Relaxed structures: Ag2P2S7

In Ag2P2S7, every P atom was replaced by N or As. Each began in the structure of Ag2P2S7, and the atoms and the lattice relaxed within its symmetry.

Ag2As2S7 (C2/m), unstable to distortion according to a learned potential, relaxed in PBEsol (VASP):
{"group": "C2/m", "cell": {"a": 9.34, "b": 10.186, "c": 5.831, "beta": 113.36}, "sites": [["Ag", "4g", 0, 0.3085, 0], ["As", "4i", 0.2054, 0, 0.382], ["S", "2c", 0, 0, 0.5], ["S", "4i", 0.0665, 0.5, 0.2837], ["S", "8j", 0.2358, 0.1817, 0.2018]]}

Ag2As2S7 (C2/m), held on the lattice of Ag2P2S7, relaxed in r2SCAN (VASP):
{"group": "C2/m", "cell": {"a": 9.053, "b": 10.325, "c": 5.685, "beta": 109.89}, "sites": [["Ag", "4g", 0, 0.299, 0], ["As", "4i", 0.2157, 0, 0.3925], ["S", "2c", 0, 0, 0.5], ["S", "4i", 0.0829, 0.5, 0.2633], ["S", "8j", 0.2403, 0.1775, 0.2122]]}

Ag2As2S7 (C2/m), held on the lattice of Ag2P2S7, relaxed in PBEsol (VASP):
{"group": "C2/m", "cell": {"a": 8.912, "b": 10.146, "c": 5.66, "beta": 110.25}, "sites": [["Ag", "4g", 0, 0.2993, 0], ["As", "4i", 0.2186, 0, 0.3893], ["S", "2c", 0, 0, 0.5], ["S", "4i", 0.067, 0.5, 0.2668], ["S", "8j", 0.2476, 0.1849, 0.2107]]}
